Relaxed crystal structures

Ir4Ge3 (I4/mmm), relaxed in r2SCAN:
{"group": "I4/mmm", "cell": {"a": 2.858, "c": 26.664}, "sites": [["Ir", "4e", 0, 0, 0.2178], ["Ir", "4e", 0, 0, 0.4318], ["Ge", "2a", 0, 0, 0], ["Ge", "4e", 0, 0, 0.1284]]}

Ir4Ge3 (Pnma), relaxed in r2SCAN:
{"group": "Pnma", "cell": {"a": 11.93, "b": 3.645, "c": 10.114}, "sites": [["Ir", "4c", 0.0209, 0.25, 0.1342], ["Ir", "4c", 0.2689, 0.25, 0.5764], ["Ir", "4c", 0.0744, 0.25, 0.418], ["Ir", "4c", 0.2852, 0.25, 0.3091], ["Ge", "4c", 0.3819, 0.25, 0.7708], ["Ge", "4c", 0.3723, 0.25, 0.093], ["Ge", "4c", 0.126, 0.25, 0.9271]]}

Ir4Ge3 (Pnma), relaxed in r2SCAN:
{"group": "Pnma", "cell": {"a": 5.368, "b": 3.846, "c": 20.355}, "sites": [["Ir", "4c", 0.8657, 0.25, 0.0379], ["Ir", "4c", 0.5116, 0.75, 0.0883], ["Ir", "4c", 0.2163, 0.25, 0.1613], ["Ir", "4c", 0.8993, 0.75, 0.2341], ["Ge", "4c", 0.327, 0.25, 0.0317], ["Ge", "4c", -0.0321, 0.75, 0.1156], ["Ge", "4c", 0.6297, 0.25, 0.2057]]}

Os4Ge3 (Pnma), no spin, relaxed in r2SCAN:
{"group": "Pnma", "cell": {"a": 5.327, "b": 4.188, "c": 17.576}, "sites": [["Os", "4c", 0.8295, 0.25, 0.0345], ["Os", "4c", 0.4918, 0.75, 0.1081], ["Os", "4c", 0.1617, 0.25, 0.1699], ["Os", "4c", 0.8342, 0.75, 0.2361], ["Ge", "4c", 0.3412, 0.25, 0.0346], ["Ge", "4c", 0.0041, 0.75, 0.1044], ["Ge", "4c", 0.6382, 0.25, 0.1837]]}

Ir4Ge3 (P21/m), relaxed in r2SCAN:
{"group": "P2_1/m", "cell": {"a": 5.512, "b": 3.694, "c": 53.528, "beta": 91.39}, "sites": [["Ir", "2e", 0.0059, 0.25, 0.0243], ["Ir", "2e", 0.5082, 0.25, 0.0335], ["Ir", "2e", 0.5193, 0.75, 0.0821], ["Ir", "2e", 0.0216, 0.75, 0.0913], ["Ir", "2e", 0.0334, 0.25, 0.1399], ["Ir", "2e", 0.5358, 0.25, 0.149], ["Ir", "2e", 0.5473, 0.75, 0.1978], ["Ir", "2e", 0.0497, 0.75, 0.2068], ["Ir", "2e", 0.062, 0.25, 0.2555], ["Ir", "2e", 0.5645, 0.25, 0.2647], ["Ir", "2e", 0.5756, 0.75, 0.3134], ["Ir", "2e", 0.0786, 0.75, 0.3227], ["Ir", "2e", 0.0904, 0.25, 0.3706], ["Ir", "2e", 0.5969, 0.25, 0.3811], ["Ir", "2e", 0.6159, 0.75, 0.4339], ["Ir", "2e", 0.1113, 0.75, 0.4367], ["Ir", "2e", 0.3705, 0.25, 0.4618], ["Ir", "2e", 0.8612, 0.25, 0.4614], ["Ir", "2e", 0.1203, 0.75, 0.4869], ["Ir", "2e", 0.6214, 0.75, 0.4865], ["Ge", "2e", 0.3082, 0.75, 0.0099], ["Ge", "2e", 0.8172, 0.75, 0.0479], ["Ge", "2e", 0.2102, 0.25, 0.0677], ["Ge", "2e", 0.7196, 0.25, 0.1057], ["Ge", "2e", 0.3354, 0.75, 0.1255], ["Ge", "2e", 0.8446, 0.75, 0.1635], ["Ge", "2e", 0.2388, 0.25, 0.1833], ["Ge", "2e", 0.7477, 0.25, 0.2213], ["Ge", "2e", 0.3633, 0.75, 0.2412], ["Ge", "2e", 0.8737, 0.75, 0.2792], ["Ge", "2e", 0.2654, 0.25, 0.2988], ["Ge", "2e", 0.7762, 0.25, 0.3367], ["Ge", "2e", 0.3938, 0.75, 0.3566], ["Ge", "2e", 0.8913, 0.75, 0.3954], ["Ge", "2e", 0.2985, 0.25, 0.4132]]}

Ir4Ge3 (Cmcm), relaxed in r2SCAN:
{"group": "Cmcm", "cell": {"a": 11.862, "b": 6.858, "c": 5.476}, "sites": [["Ir", "4a", 0, 0, 0], ["Ir", "8e", 0.3181, 0, 0], ["Ir", "4c", 0, 0.3458, 0.25], ["Ge", "4c", 0, 0.6989, 0.25], ["Ge", "8g", 0.1752, 0.1593, 0.25]]}

Ir4Ge3 (P21/m), relaxed in r2SCAN:
{"group": "P2_1/m", "cell": {"a": 6.166, "b": 3.716, "c": 47.462, "beta": 88.27}, "sites": [["Ir", "2e", 0.2107, 0.25, -0.0001], ["Ir", "2e", 0.276, 0.25, 0.0581], ["Ir", "2e", 0.6974, 0.75, 0.0582], ["Ir", "2e", 0.1837, 0.25, 0.1163], ["Ir", "2e", 0.762, 0.75, 0.1164], ["Ir", "2e", 0.2487, 0.25, 0.1744], ["Ir", "2e", 0.6706, 0.75, 0.1747], ["Ir", "2e", 0.1566, 0.25, 0.2325], ["Ir", "2e", 0.7352, 0.75, 0.2331], ["Ir", "2e", 0.2247, 0.25, 0.2904], ["Ir", "2e", 0.6431, 0.75, 0.2917], ["Ir", "2e", 0.1246, 0.25, 0.3482], ["Ir", "2e", 0.7075, 0.75, 0.3509], ["Ir", "2e", 0.1968, 0.25, 0.4063], ["Ir", "2e", 0.5593, 0.75, 0.4117], ["Ir", "2e", 0.1711, 0.75, 0.4444], ["Ir", "2e", 0.4479, 0.25, 0.4553], ["Ir", "2e", 0.762, 0.75, 0.4655], ["Ir", "2e", 0.056, 0.25, 0.4818], ["Ir", "2e", 0.3525, 0.75, 0.4939], ["Ge", "2e", 0.5817, 0.25, 0.0226], ["Ge", "2e", 0.0788, 0.75, 0.0356], ["Ge", "2e", 0.8944, 0.25, 0.0808], ["Ge", "2e", 0.3914, 0.75, 0.0937], ["Ge", "2e", 0.5546, 0.25, 0.1391], ["Ge", "2e", 0.0516, 0.75, 0.1519], ["Ge", "2e", 0.8673, 0.25, 0.1973], ["Ge", "2e", 0.3646, 0.75, 0.2102], ["Ge", "2e", 0.5284, 0.25, 0.2553], ["Ge", "2e", 0.0248, 0.75, 0.2685], ["Ge", "2e", 0.8401, 0.25, 0.313], ["Ge", "2e", 0.3377, 0.75, 0.3265], ["Ge", "2e", 0.4994, 0.25, 0.3707], ["Ge", "2e", 0.0025, 0.75, 0.3827], ["Ge", "2e", 0.8185, 0.25, 0.4275]]}

Ir4Ge3 (C2/m), relaxed in r2SCAN:
{"group": "C2/m", "cell": {"a": 84.858, "b": 3.689, "c": 5.535, "beta": 90.61}, "sites": [["Ir", "4i", 0.2347, 0, -0.0027], ["Ir", "4i", 0.2289, 0, 0.4964], ["Ir", "4i", 0.1982, 0.5, 0.4915], ["Ir", "4i", 0.1925, 0.5, -0.0092], ["Ir", "4i", 0.1619, 0, -0.0139], ["Ir", "4i", 0.156, 0, 0.4855], ["Ir", "4i", 0.1255, 0.5, 0.4814], ["Ir", "4i", 0.1195, 0.5, -0.0191], ["Ir", "4i", 0.0893, 0, -0.0271], ["Ir", "4i", 0.0826, 0, 0.4727], ["Ir", "4i", 0.0517, 0.5, 0.4616], ["Ir", "4i", 0.047, 0.5, -0.0382], ["Ir", "4i", 0.0316, 0, 0.235], ["Ir", "4i", 0.0154, 0.5, 0.0078], ["Ir", "4i", 0.0167, 0.5, 0.5131], ["Ir", "4i", 0.0002, 0, 0.2518], ["Ge", "4i", 0.2438, 0.5, 0.3044], ["Ge", "4i", 0.2198, 0.5, 0.8005], ["Ge", "4i", 0.2073, 0, 0.1879], ["Ge", "4i", 0.1833, 0, 0.6835], ["Ge", "4i", 0.1709, 0.5, 0.2926], ["Ge", "4i", 0.1468, 0.5, 0.7913], ["Ge", "4i", 0.1345, 0, 0.1751], ["Ge", "4i", 0.1105, 0, 0.6701], ["Ge", "4i", 0.0982, 0.5, 0.2856], ["Ge", "4i", 0.0741, 0.5, 0.7693], ["Ge", "4i", 0.0625, 0, 0.1577], ["Ge", "4i", 0.0362, 0, 0.6846]]}

Ir4Ge3 (I-43d), no spin, relaxed in r2SCAN:
{"group": "I-43d", "cell": {"a": 7.524}, "sites": [["Ir", "16c", 0.0652, 0.0652, 0.0652], ["Ge", "12a", 0.375, 0, 0.25]]}

Ir4Ge3 (P21/m), no spin, relaxed in r2SCAN:
{"group": "P2_1/m", "cell": {"a": 5.479, "b": 3.689, "c": 10.907, "beta": 98.97}, "sites": [["Ir", "2e", 0.0372, 0.25, 0.1187], ["Ir", "2e", 0.5514, 0.25, 0.1713], ["Ir", "2e", 0.6147, 0.75, 0.4041], ["Ir", "2e", 0.1238, 0.75, 0.4497], ["Ge", "2e", 0.3266, 0.75, 0.0468], ["Ge", "2e", 0.8736, 0.75, 0.2363], ["Ge", "2e", 0.2958, 0.25, 0.3352]]}

Ir4Ge3 (P21/m), relaxed in r2SCAN:
{"group": "P2_1/m", "cell": {"a": 5.514, "b": 3.666, "c": 32.395, "beta": 92.43}, "sites": [["Ir", "2e", 0.0107, 0.25, 0.0403], ["Ir", "2e", 0.0585, 0.25, 0.2325], ["Ir", "2e", 0.1019, 0.25, 0.4319], ["Ir", "2e", 0.1265, 0.25, 0.5203], ["Ir", "2e", 0.4188, 0.25, 0.6722], ["Ir", "2e", 0.4675, 0.25, 0.8637], ["Ir", "2e", 0.5142, 0.25, 0.0556], ["Ir", "2e", 0.5623, 0.25, 0.2478], ["Ir", "2e", 0.6103, 0.25, 0.4368], ["Ir", "2e", 0.6354, 0.25, 0.5208], ["Ir", "2e", 0.9177, 0.25, 0.6554], ["Ir", "2e", 0.9634, 0.25, 0.8483], ["Ge", "2e", 0.1267, 0.25, 0.7283], ["Ge", "2e", 0.1744, 0.25, 0.92], ["Ge", "2e", 0.2218, 0.25, 0.1121], ["Ge", "2e", 0.2692, 0.25, 0.3038], ["Ge", "2e", 0.602, 0.25, 0.6015], ["Ge", "2e", 0.6419, 0.25, 0.792], ["Ge", "2e", 0.6901, 0.25, 0.984], ["Ge", "2e", 0.7376, 0.25, 0.1759], ["Ge", "2e", 0.7966, 0.25, 0.3689]]}
